Relaxed structures from a DFT study of these cases:
- MoOCl4 adsorbed on a full inhibitor layer of butylphosphonic acid (bound by BuPO3H2 → PC4H10O3* + ½ H2; 5.4 per nm²) on bare W(110)
- the reaction MoOCl4 → MoOCl3* + Cl* at a full inhibitor layer of butylphosphonic acid (bound by BuPO3H2 → PC4H10O3* + ½ H2; 5.4 per nm²) on bare W(110)
- the reaction [C4H10O3P]H* + MoOCl4 → [C4H10O3P]MoOCl3* + HCl at a full inhibitor layer of butylphosphonic acid (bound by BuPO3H2 → PC4H10O3* + ½ H2; 5.4 per nm²) on bare W(110)
- MoOCl4 adsorbed on a full inhibitor layer of butylphosphonic acid (bound by BuPO3H2 → PC4H10O3* + ½ H2; 5.4 per nm²), less one molecule per cell, on bare W(110)
- the reaction MoOCl4 → MoOCl3* + Cl* at a full inhibitor layer of butylphosphonic acid (bound by BuPO3H2 → PC4H10O3* + ½ H2; 5.4 per nm²), less one molecule per cell, on bare W(110)
- the reaction [C4H10O3P]* + MoOCl4 → Cl* + [C4H10O3P]MoOCl3* at a full inhibitor layer of butylphosphonic acid (bound by BuPO3H2 → PC4H10O3* + ½ H2; 5.4 per nm²), less one molecule per cell, on bare W(110)

They can include metastable forms and reference structures, such as a clean host or a free molecule. Learned potentials proposed many of the starting structures, and made any amorphous part.

A slab (C28Cl4H70MoO22P7W84, net moment 1 μB), relaxed in r2SCAN+rVV10 with the first 42 atoms held:
216
Lattice="12.9382 0 0 -5.9863 11.47 0 0 0 30" pbc="T T F"
W 3.862 0.273 6
W 11.586 0.819 6
W 6.373 1.365 6
W 1.159 1.912 6
W 8.883 2.458 6
W 3.669 3.004 6
W -1.545 3.55 6
W 6.179 4.096 6
W 0.965 4.643 6
W 8.69 5.189 6
W 3.476 5.735 6
W -1.738 6.281 6
W 5.986 6.827 6
W 0.772 7.374 6
W 8.497 7.92 6
W 3.283 8.466 6
W -1.931 9.012 6
W 5.793 9.558 6
W 0.579 10.104 6
W -4.635 10.651 6
W 3.09 11.197 6
W 0 0 8.235
W 7.724 0.546 8.235
W 2.51 1.092 8.235
W 10.235 1.639 8.235
W 5.021 2.185 8.235
W -0.193 2.731 8.235
W 7.531 3.277 8.235
W 2.317 3.823 8.235
W 10.042 4.37 8.235
W 4.828 4.916 8.235
W -0.386 5.462 8.235
W 7.338 6.008 8.235
W 2.124 6.554 8.235
W -3.09 7.101 8.235
W 4.635 7.647 8.235
W -0.579 8.193 8.235
W 7.145 8.739 8.235
W 1.931 9.285 8.235
W -3.283 9.832 8.235
W 4.441 10.378 8.235
W -0.772 10.924 8.235
W -1.54 3.548 10.437
W 3.079 11.182 10.447
W 3.86 0.283 10.475
W 11.587 0.829 10.468
W 6.37 1.366 10.477
W 1.153 1.914 10.476
W 8.894 2.459 10.462
W 3.664 3.01 10.48
W 6.184 4.099 10.478
W 0.97 4.64 10.479
W 8.694 5.189 10.475
W 3.481 5.736 10.48
W -1.728 6.283 10.455
W 5.982 6.819 10.481
W 0.785 7.394 10.461
W 8.489 7.906 10.457
W 3.284 8.459 10.473
W -1.936 9.018 10.453
W 5.788 9.55 10.482
W 0.573 10.105 10.465
W -4.645 10.657 10.464
W -0.4 5.453 12.55
W 7.725 0.548 12.638
W 10.249 1.641 12.566
W -3.053 7.112 12.649
W -3.319 9.805 12.594
W 4.435 10.374 12.64
W 0.004 0.028 12.677
W 2.539 1.073 12.696
W 5.05 2.186 12.688
W -0.202 2.733 12.72
W 7.577 3.273 12.653
W 2.339 3.833 12.658
W 10.066 4.366 12.652
W 4.863 4.903 12.725
W 7.384 6 12.698
W 2.058 6.579 12.673
W 4.597 7.613 12.688
W -0.588 8.194 12.672
W 7.113 8.717 12.681
W 1.93 9.332 12.682
W -0.8 10.922 12.664
O 6.869 11.373 14.746
O 2.719 0.815 14.796
O 5.262 2.156 14.804
O -0.044 2.716 14.849
O 7.621 3.13 14.839
O 5.103 5.026 14.826
O 7.631 6 14.827
O -3.003 7.095 14.807
O 4.473 7.494 14.841
O -0.487 8.182 14.776
O 6.962 8.831 14.812
O 1.815 9.321 14.818
O -1.017 10.935 14.836
O 1.611 6.795 14.885
O -3.282 9.805 14.874
O 4.707 10.124 14.898
O 7.429 0.689 14.972
O 2.271 3.69 14.979
O 9.76 4.574 14.958
H 9.078 3.853 15.086
H -2.942 8.909 15.118
H 4.287 9.25 15.096
H 0.945 11.34 15.181
P 0.945 8.163 15.311
P 6.295 10.097 15.322
P -2.448 11.125 15.33
P 6.661 2.075 15.372
P 9.05 5.992 15.36
H 2.905 4.282 15.46
H 0.713 5.65 15.513
P 0.869 3.488 15.743
P 4.686 6.219 15.671
H 2.567 6.27 15.819
O 0.346 4.916 16.096
O 3.308 5.789 16.341
H 9.947 0.32 16.595
H 12.392 0.886 16.779
H 6.612 7.049 16.752
H 1.344 1.63 17.037
H 10.703 2.647 17.057
C 9.102 5.984 17.143
C 5.663 6.646 17.101
C 0.906 8.166 17.102
C 6.272 10.242 17.09
C -2.509 11.154 17.111
C 6.579 2.134 17.163
H -1.94 4.947 17.178
H -1.726 9.123 17.21
C 1.184 2.679 17.286
H 2.522 0.123 17.402
H 4.251 0.389 17.435
H 5.565 2.463 17.414
H 0.616 7.156 17.414
H 3.063 8.143 17.367
H 0.088 8.824 17.401
C 11.916 0.212 17.49
C 10.438 0.556 17.546
H 7.244 2.952 17.455
H 8.412 5.197 17.466
H 8.683 6.93 17.5
H 5.102 7.485 17.53
H 5.572 9.53 17.533
H 7.267 9.968 17.452
H 3.286 3.084 17.551
H -1.833 6.633 17.623
H 6.336 0.038 17.69
H 7.989 0.6 17.699
C -2.448 5.734 17.739
H 2.308 9.695 17.656
H 6.482 4.789 17.812
C 2.184 8.62 17.812
C -2.345 9.8 17.81
C 10.284 2.037 17.865
H 0.255 2.731 17.861
H -3.328 9.325 17.887
C 6.971 0.89 17.96
H 9.241 2.333 17.997
C 2.348 3.241 18.101
H 2.241 4.322 18.218
C 5.834 5.585 18.184
H 3.983 11.416 18.324
H 4.871 5.112 18.404
H 12.349 0.41 18.471
H 10.808 2.282 18.792
H 1.663 6.174 19.106
H -0.719 10.319 19.108
H -0.666 4.226 19.246
C -2.534 5.326 19.207
H 7.293 6.798 19.213
C -1.755 9.975 19.205
H 9.766 4.44 19.284
H 3.38 6.529 19.292
C 2.13 8.295 19.305
H 2.557 1.499 19.357
C 6.874 1.185 19.457
C 2.425 2.581 19.473
C 6.414 6.192 19.461
O -4.763 10.555 19.465
H 7.314 2.172 19.641
C 2.379 6.827 19.612
H -1.273 7.894 19.551
H 5.819 1.272 19.737
H 1.149 8.588 19.695
H -2.295 10.775 19.722
H 4.51 3.062 19.816
C -1.171 5.016 19.808
H -0.521 5.893 19.799
H -3.032 6.11 19.786
H 2.868 8.901 19.832
H 5.696 6.902 19.883
H 1.468 2.703 19.989
C -1.808 8.711 20.04
H 8.626 0.075 20.11
H 7.532 4.45 20.108
H -2.842 8.398 20.201
H 1.129 10.644 20.239
C 7.563 0.162 20.345
C 3.546 3.154 20.323
Cl 5.276 9.708 20.433
H 3.382 4.215 20.525
C 6.793 5.154 20.503
H 2.299 6.632 20.683
H 5.926 4.578 20.829
H -1.257 4.678 20.841
H -1.363 8.866 21.025
Mo -5.511 10.581 20.956
Cl 12.307 1.172 21.166
H 3.616 2.633 21.278
H 7.483 0.445 21.395
H 7.227 5.632 21.381
Cl 7.825 8.533 21.987
Cl 2.153 0.007 22.307

A slab (C28H70O21P7W84), relaxed in r2SCAN+rVV10 with the first 42 atoms held:
210
Lattice="12.9382 0 0 -5.9863 11.47 0 0 0 30" pbc="T T F"
W 3.862 0.273 6
W 11.586 0.819 6
W 6.373 1.365 6
W 1.159 1.912 6
W 8.883 2.458 6
W 3.669 3.004 6
W -1.545 3.55 6
W 6.179 4.096 6
W 0.965 4.643 6
W 8.69 5.189 6
W 3.476 5.735 6
W -1.738 6.281 6
W 5.986 6.827 6
W 0.772 7.374 6
W 8.497 7.92 6
W 3.283 8.466 6
W -1.931 9.012 6
W 5.793 9.558 6
W 0.579 10.104 6
W -4.635 10.651 6
W 3.09 11.197 6
W 0 0 8.235
W 7.724 0.546 8.235
W 2.51 1.092 8.235
W 10.235 1.639 8.235
W 5.021 2.185 8.235
W -0.193 2.731 8.235
W 7.531 3.277 8.235
W 2.317 3.823 8.235
W 10.042 4.37 8.235
W 4.828 4.916 8.235
W -0.386 5.462 8.235
W 7.338 6.008 8.235
W 2.124 6.554 8.235
W -3.09 7.101 8.235
W 4.635 7.647 8.235
W -0.579 8.193 8.235
W 7.145 8.739 8.235
W 1.931 9.285 8.235
W -3.283 9.832 8.235
W 4.441 10.378 8.235
W -0.772 10.924 8.235
W 0.763 7.356 10.448
W -1.939 9.02 10.442
W 0.581 10.102 10.448
W 3.089 11.196 10.446
W 3.866 0.291 10.479
W 11.592 0.827 10.475
W 6.375 1.367 10.477
W 1.16 1.914 10.489
W 8.899 2.462 10.458
W 3.667 3.006 10.493
W -1.526 3.563 10.458
W 6.177 4.096 10.478
W 0.97 4.632 10.495
W 8.691 5.19 10.473
W 3.479 5.728 10.476
W -1.736 6.28 10.465
W 5.977 6.822 10.479
W 8.483 7.909 10.457
W 3.279 8.464 10.47
W 5.788 9.556 10.487
W -4.646 10.656 10.464
W 7.746 0.522 12.627
W 10.248 1.631 12.569
W 7.573 3.249 12.636
W 10.058 4.375 12.648
W 2.062 6.596 12.645
W -3.077 7.108 12.634
W -0.59 8.234 12.614
W 1.933 9.313 12.562
W -3.307 9.804 12.575
W 0.008 0.015 12.678
W 2.558 1.07 12.705
W 5.054 2.188 12.72
W -0.191 2.724 12.729
W 2.321 3.837 12.674
W 4.843 4.9 12.715
W -0.423 5.46 12.683
W 7.371 6.002 12.683
W 4.602 7.621 12.671
W 7.119 8.721 12.685
W 4.435 10.373 12.67
W -0.761 10.936 12.65
O -0.507 8.316 14.728
O 7.654 3.142 14.806
O 5.069 5.019 14.831
O 7.575 5.995 14.82
O 1.731 7.066 14.794
O -3.221 9.733 14.834
O -0.952 10.917 14.805
O 6.897 11.402 14.799
O 2.769 0.731 14.867
O 5.239 2.24 14.892
O -0.048 2.594 14.858
O -0.447 5.784 14.928
O -3.051 7.107 14.878
O 4.51 7.513 14.866
O 7.032 8.837 14.87
H 9.036 3.853 15.044
O 9.732 4.579 14.965
O 4.758 10.062 14.986
O 2.118 3.787 15.077
H -2.952 8.8 15.059
H 4.464 9.105 15.071
H 6.488 0.087 15.233
P 8.992 5.976 15.349
P 0.244 7.119 15.268
P 6.35 10.106 15.335
P -2.386 11.021 15.311
O 7.242 0.727 15.372
P 6.641 2.208 15.453
H 2.657 4.485 15.563
H 2.481 6.436 15.631
P 4.614 6.202 15.651
P 0.883 3.161 15.875
H -0.24 4.905 16.022
O 3.186 5.85 16.239
O 0.179 4.255 16.727
H 2.597 1.927 16.796
H 6.402 7.17 16.804
H 1.076 1.083 16.936
H 2.176 8.577 16.933
H 0.683 9.49 16.949
H 11.716 0.856 17.023
C 0.404 7.348 17.048
C 1.559 2.048 17.106
C 8.898 5.862 17.143
C 5.608 6.49 17.119
C 6.322 10.252 17.126
C -2.306 10.873 17.109
C 6.67 2.675 17.186
H 6.316 3.709 17.197
H -2.228 4.699 17.338
H 8.139 5.094 17.32
H -3.815 9.325 17.349
H 4.403 11.223 17.27
H 6.091 5.551 17.39
C 1.181 8.619 17.392
H -1.256 10.997 17.377
H 3.146 0.246 17.547
H 7.728 2.687 17.476
H 0.898 6.471 17.476
H 8.482 6.799 17.527
H -0.597 7.392 17.481
H -2.17 8.747 17.475
H 7.353 10.397 17.468
H 5.969 9.312 17.558
C 5.438 11.421 17.568
C -2.826 9.583 17.741
H 4.814 1.825 17.84
C -2.761 5.486 17.879
H -2.089 6.346 17.901
H 6.208 0.797 18.116
H 4.306 7.951 18.061
C 5.861 1.835 18.156
H 2.121 4.536 18.248
C 4.833 7.024 18.323
C 1.479 2.505 18.562
H 3.419 3.425 18.612
H 4.052 6.309 18.6
H 0.447 2.748 18.83
H 3.128 9.991 18.824
H 10.864 2.27 18.89
C 2.388 3.687 18.881
C 1.324 8.799 18.898
H 1.654 10.943 18.872
C 11.488 0.212 19.066
H 9.546 1.152 19.237
H 1.768 1.655 19.196
H 6.502 8.019 19.25
H 9.382 4.061 19.278
C 9.914 5.019 19.308
H 1.805 7.908 19.319
C -2.891 9.748 19.257
C 2.127 10.038 19.261
H 12.524 0.421 19.357
H 0.326 8.849 19.355
C 10.593 1.378 19.46
C 5.746 7.271 19.519
H -3.607 10.545 19.492
C 5.953 2.341 19.59
H 5.589 3.375 19.629
H -1.026 4.233 19.568
H 8.706 8.091 19.642
H -1.919 10.106 19.616
H 5.21 10.778 19.614
H 6.301 6.351 19.74
H 9.241 5.72 19.813
H -2.523 7.696 19.814
H 7.006 2.376 19.894
C -3.269 8.473 19.988
C -1.731 4.877 20.098
H 4.115 1.402 20.248
H -1.242 5.847 20.226
C 2.323 4.098 20.345
H 2.239 10.155 20.341
H 10.669 1.621 20.522
H 5.565 0.457 20.585
C 5.162 1.473 20.557
H 1.311 4.407 20.618
H 2.992 4.935 20.553
H 4.432 8.648 20.553
C 4.99 7.731 20.756
H 2.608 3.274 21.005
H -1.9 4.452 21.089
H 4.27 6.975 21.078
H -3.341 8.63 21.066
H 5.184 1.871 21.573
H 5.665 7.928 21.592

A slab (C28Cl4H70MoO22P7W84), relaxed in r2SCAN+rVV10 with the first 42 atoms held:
216
Lattice="12.9382 0 0 -5.9863 11.47 0 0 0 30" pbc="T T F"
W 3.862 0.273 6
W 11.586 0.819 6
W 6.373 1.365 6
W 1.159 1.912 6
W 8.883 2.458 6
W 3.669 3.004 6
W -1.545 3.55 6
W 6.179 4.096 6
W 0.965 4.643 6
W 8.69 5.189 6
W 3.476 5.735 6
W -1.738 6.281 6
W 5.986 6.827 6
W 0.772 7.374 6
W 8.497 7.92 6
W 3.283 8.466 6
W -1.931 9.012 6
W 5.793 9.558 6
W 0.579 10.104 6
W -4.635 10.651 6
W 3.09 11.197 6
W 0 0 8.235
W 7.724 0.546 8.235
W 2.51 1.092 8.235
W 10.235 1.639 8.235
W 5.021 2.185 8.235
W -0.193 2.731 8.235
W 7.531 3.277 8.235
W 2.317 3.823 8.235
W 10.042 4.37 8.235
W 4.828 4.916 8.235
W -0.386 5.462 8.235
W 7.338 6.008 8.235
W 2.124 6.554 8.235
W -3.09 7.101 8.235
W 4.635 7.647 8.235
W -0.579 8.193 8.235
W 7.145 8.739 8.235
W 1.931 9.285 8.235
W -3.283 9.832 8.235
W 4.441 10.378 8.235
W -0.772 10.924 8.235
W 6.37 1.389 10.437
W 8.9 2.471 10.448
W -1.938 9.02 10.44
W 0.582 10.111 10.432
W 3.859 0.292 10.457
W 11.601 0.819 10.503
W 1.15 1.9 10.486
W 3.665 3.017 10.479
W -1.539 3.544 10.459
W 6.177 4.107 10.469
W 0.974 4.636 10.481
W 8.687 5.192 10.466
W 3.477 5.738 10.486
W -1.735 6.284 10.454
W 5.974 6.822 10.486
W 0.769 7.374 10.47
W 8.485 7.912 10.457
W 3.271 8.447 10.451
W 5.807 9.545 10.472
W -4.649 10.648 10.491
W 3.107 11.202 10.457
W 7.784 0.58 12.61
W 10.031 4.383 12.626
W -3.078 7.147 12.644
W -0.593 8.244 12.63
W -3.29 9.793 12.585
W 4.407 10.265 12.596
W -0.738 10.949 12.595
W 2.568 1.05 12.664
W 10.252 1.697 12.741
W 5.067 2.21 12.678
W -0.131 2.749 12.679
W 7.558 3.261 12.66
W 2.349 3.835 12.676
W 4.842 4.891 12.729
W -0.445 5.441 12.66
W 7.372 5.988 12.68
W 2.035 6.593 12.682
W 4.582 7.639 12.748
W 7.111 8.692 12.727
W 1.924 9.333 12.665
W -5.921 11.393 12.862
O 11.055 0.146 13.897
O 0.052 2.387 14.7
O 7.504 3.245 14.743
O -0.588 8.2 14.725
O -0.827 10.987 14.716
O 2.862 0.804 14.752
O 5.136 2.284 14.779
O 9.813 4.663 14.804
O 5.085 4.982 14.801
O -0.639 5.707 14.805
O 7.581 5.949 14.777
O 1.571 6.742 14.79
O -3.108 7.115 14.783
O 4.427 7.407 14.799
O 7.11 8.651 14.805
Mo 3.177 11.419 14.758
O -2.991 9.81 14.911
O -5.572 11.118 14.907
O 2.167 3.6 15.025
H -2.464 8.986 15.048
Cl 1.954 9.419 15.029
H 9.627 3.756 15.215
H 6.342 0.238 15.289
P 8.998 5.958 15.31
P 0.116 6.969 15.291
P -2.228 11.187 15.295
Cl 10.168 2.037 15.516
P 6.491 2.384 15.468
H 2.693 4.282 15.546
O 7.063 0.896 15.565
P 4.567 6.146 15.645
H 2.416 6.173 15.664
P 6.992 9.874 15.722
P 0.883 2.991 15.794
H -0.338 4.718 15.783
O 3.163 5.664 16.205
O 5.542 9.954 16.292
O 0.113 4.13 16.497
H 1.841 1.12 16.768
H -3.915 9.411 16.878
H 6.501 6.397 16.977
C -2.029 11.449 17.048
H 4.142 1.059 17.085
C 6.352 2.974 17.146
H 6.385 4.062 17.054
H -1.781 5.444 17.149
C 9.047 5.854 17.101
C 0.181 7.071 17.089
H 5.469 10.598 17.081
C 1.328 1.989 17.151
C 5.439 6.551 17.152
H 5.301 7.637 17.224
H 2.249 7.746 17.182
C -4.9 9.756 17.181
Cl 3.007 11.061 17.211
H 8.125 5.38 17.446
H 0.266 6.043 17.444
H -0.798 7.436 17.418
H 0.038 10.855 17.374
H 5.355 2.722 17.521
H 10.179 4.044 17.468
H 9.026 6.889 17.46
H -4.837 10.799 17.505
H -2.986 11.301 17.541
H 0.365 1.637 17.573
H 8.428 2.646 17.66
C 10.262 5.117 17.669
C 1.313 7.892 17.725
H 1.111 8.96 17.657
C -0.946 10.722 17.834
H 3.168 2.883 17.888
H -1.147 9.645 17.856
H 7.38 1.36 18.128
C 7.437 2.448 18.082
C 2.127 2.754 18.213
H 7.509 7.909 18.199
H 1.726 3.767 18.331
H 4.999 4.795 18.379
C 4.937 5.883 18.44
C 7.576 8.976 18.408
H 3.877 6.109 18.566
Cl 11.845 0.335 18.699
H 6.588 9.326 18.711
H 5.112 0.906 19.193
C -2.496 5.333 19.166
H 1.756 6.419 19.225
C 1.537 7.494 19.18
H 3.6 8.145 19.247
H -3.36 8.966 19.218
H -0.378 4.871 19.272
C -0.936 11.283 19.257
H 7.432 4.12 19.441
H -2.353 6.404 19.365
H 2.425 1.024 19.458
C 7.354 3.028 19.485
H -1.421 3.468 19.479
H 6.774 6.151 19.527
C -4.377 9.233 19.545
C 2.077 2.055 19.566
H 1.164 10.97 19.63
C -1.319 4.531 19.712
H 9.523 5.048 19.689
C 5.708 6.367 19.661
H 5.635 7.456 19.723
H -4.374 10.313 19.735
H -1.896 11.064 19.736
H 0.61 7.628 19.752
C 2.676 8.286 19.81
H 2.483 9.357 19.798
H 1.033 1.977 19.881
H 9.43 2.593 19.946
H 6.364 2.817 19.909
C 0.205 10.763 20.109
H 3.964 2.83 20.302
H 0.128 9.685 20.255
C 8.441 2.46 20.388
H 8.31 1.386 20.529
C 2.915 2.78 20.606
H 2.567 3.808 20.741
H 8.271 7.415 20.704
H -1.238 4.636 20.795
H 2.855 7.98 20.842
C 8.232 8.499 20.836
H 5.361 4.666 20.964
C 5.22 5.748 20.96
H 4.155 5.943 21.107
H 0.207 11.232 21.094
H 7.23 8.761 21.182
H 8.435 2.935 21.371
H 2.872 2.283 21.576
H -4.001 8.762 21.627
H 5.757 6.159 21.816

A slab (C28Cl4H70MoO22P7W84), relaxed in r2SCAN+rVV10 with the first 42 atoms held:
216
Lattice="12.9382 0 0 -5.9863 11.47 0 0 0 30" pbc="T T F"
W 3.862 0.273 6
W 11.586 0.819 6
W 6.373 1.365 6
W 1.159 1.912 6
W 8.883 2.458 6
W 3.669 3.004 6
W -1.545 3.55 6
W 6.179 4.096 6
W 0.965 4.643 6
W 8.69 5.189 6
W 3.476 5.735 6
W -1.738 6.281 6
W 5.986 6.827 6
W 0.772 7.374 6
W 8.497 7.92 6
W 3.283 8.466 6
W -1.931 9.012 6
W 5.793 9.558 6
W 0.579 10.104 6
W -4.635 10.651 6
W 3.09 11.197 6
W 0 0 8.235
W 7.724 0.546 8.235
W 2.51 1.092 8.235
W 10.235 1.639 8.235
W 5.021 2.185 8.235
W -0.193 2.731 8.235
W 7.531 3.277 8.235
W 2.317 3.823 8.235
W 10.042 4.37 8.235
W 4.828 4.916 8.235
W -0.386 5.462 8.235
W 7.338 6.008 8.235
W 2.124 6.554 8.235
W -3.09 7.101 8.235
W 4.635 7.647 8.235
W -0.579 8.193 8.235
W 7.145 8.739 8.235
W 1.931 9.285 8.235
W -3.283 9.832 8.235
W 4.441 10.378 8.235
W -0.772 10.924 8.235
W -1.547 3.542 10.436
W -1.931 9.02 10.448
W 3.866 0.282 10.474
W 11.594 0.825 10.468
W 6.361 1.369 10.468
W 1.153 1.907 10.468
W 8.889 2.466 10.469
W 3.662 3.012 10.479
W 6.184 4.098 10.49
W 0.966 4.638 10.477
W 8.69 5.183 10.479
W 3.48 5.742 10.477
W -1.729 6.281 10.453
W 5.982 6.82 10.481
W 0.788 7.394 10.461
W 8.492 7.906 10.452
W 3.281 8.462 10.469
W 5.786 9.549 10.491
W 0.572 10.103 10.459
W -4.642 10.653 10.46
W 3.083 11.183 10.468
W -0.405 5.448 12.548
W 7.712 0.514 12.594
W 10.257 1.68 12.597
W 2.321 3.832 12.646
W -3.049 7.11 12.639
W -3.296 9.811 12.58
W 0.035 0.018 12.685
W 2.535 1.064 12.669
W 5.021 2.197 12.691
W -0.226 2.711 12.707
W 7.521 3.289 12.699
W 10.043 4.349 12.658
W 4.833 4.915 12.712
W 7.395 6 12.699
W 2.061 6.578 12.666
W 4.603 7.624 12.716
W -0.584 8.201 12.654
W 7.139 8.718 12.673
W 1.934 9.309 12.709
W 4.462 10.318 12.653
W -0.758 10.952 12.696
Cl 9.133 0.846 14.565
O -0.492 8.18 14.707
O 2.717 0.845 14.815
O 5.02 2.261 14.804
O -0.175 2.674 14.803
O 5.047 5.028 14.772
O 7.683 5.982 14.81
O -2.996 7.125 14.814
O 4.517 7.489 14.791
O 7.049 8.828 14.77
O 1.828 9.242 14.803
O -3.263 9.816 14.836
O -5.929 11.374 14.809
O 7.357 3.269 14.926
O 9.899 4.618 14.918
O 1.593 6.752 14.911
O 4.855 10.11 14.928
O -1.011 10.985 14.913
O 2.233 3.56 15.017
H 2.725 2.703 15.088
H -2.935 8.914 15.085
P 9.102 5.975 15.344
P 0.918 8.129 15.313
P 6.415 10.089 15.345
P -2.465 11.13 15.348
H 0.819 5.69 15.403
H 9.714 3.821 15.48
P 4.712 6.241 15.639
H 4.181 10.242 15.644
P 6.24 2.561 15.651
P 0.752 3.468 15.669
H 6.327 0.381 15.876
O 0.295 4.922 15.88
H 2.628 6.207 15.909
O 6.832 1.156 16.223
O 3.415 5.926 16.46
H 6.539 7.327 16.6
H 1.407 1.73 17.002
H 6.539 5.637 16.968
C 5.902 6.516 16.951
Cl 9.909 2.375 17.131
H 4.968 4.04 17.064
C 9.104 5.883 17.128
C 0.608 8.195 17.075
C 6.475 9.931 17.131
C -2.698 11.13 17.118
H 2.292 0.091 17.246
C 0.948 2.692 17.245
C 5.604 3.173 17.233
H -0.411 7.804 17.154
H -1.855 5.017 17.291
H 8.492 5 17.334
H 0.557 9.264 17.309
H 7.415 9.407 17.337
H -3.295 9.063 17.384
H 5.672 9.228 17.37
H 4.927 2.351 17.496
H 8.557 6.748 17.512
Cl 3.104 10.434 17.467
H 4.011 0.352 17.56
H 11.58 0.385 17.608
H -0.063 2.466 17.6
H 2.618 3.957 17.84
C -2.496 5.704 17.847
H -1.966 6.661 17.895
H 2.542 7.742 17.925
H -1.631 9.403 17.854
C -2.645 9.803 17.869
H 0.339 0.238 18.014
H 1.412 6.404 17.961
C 6.342 11.17 18.013
C 1.496 7.487 18.089
Mo 8.166 0.996 18.258
H 7.52 2.855 18.314
C 1.757 3.457 18.294
C 5.316 6.796 18.335
H 4.632 7.651 18.296
C 6.544 3.408 18.409
H 6.962 4.416 18.351
H 1.13 4.253 18.703
H 4.697 5.952 18.656
Cl 0.168 11.295 18.878
H 3.14 2.018 19.121
H 6.974 7.948 19.068
H 9.58 4.268 19.185
C 10.217 5.155 19.256
C -3.089 10.009 19.315
H -4.089 10.459 19.321
C 2.215 2.523 19.42
H -0.947 3.944 19.414
H 7.114 6.236 19.385
C 6.4 7.067 19.372
H 4.992 10.304 19.427
C 5.967 10.801 19.446
H 1.475 1.73 19.548
C 1.109 7.87 19.512
H 0.028 7.733 19.643
H 4.995 3.927 19.747
H -3.783 7.99 19.669
H 1.293 8.937 19.655
O 8.768 1.245 19.777
C 5.862 3.257 19.759
H 6.682 10.068 19.841
H -2.418 10.735 19.784
H 11.29 1.336 19.929
H 5.471 2.241 19.857
C -1.425 4.769 19.949
H 9.672 5.891 19.857
H -0.722 5.606 19.982
H -2.108 8.266 20.147
C -3.102 8.718 20.115
C 11.893 0.54 20.371
H 2.942 7.17 20.422
H 1.635 5.991 20.461
H -0.049 0.938 20.576
C 1.863 7.055 20.55
H 3.074 4.095 20.655
C 2.41 3.233 20.751
C 5.844 7.279 20.772
H 5.163 8.132 20.797
C 6.756 3.594 20.944
H 7.174 4.6 20.859
H 7.585 2.89 21.021
H -1.603 4.438 20.973
H 1.454 3.6 21.133
H 5.29 6.399 21.11
H -3.425 8.887 21.144
H 11.439 0.281 21.329
H 2.838 2.564 21.5
H 6.643 7.467 21.492
H 1.615 7.366 21.567
H 6.189 3.549 21.875
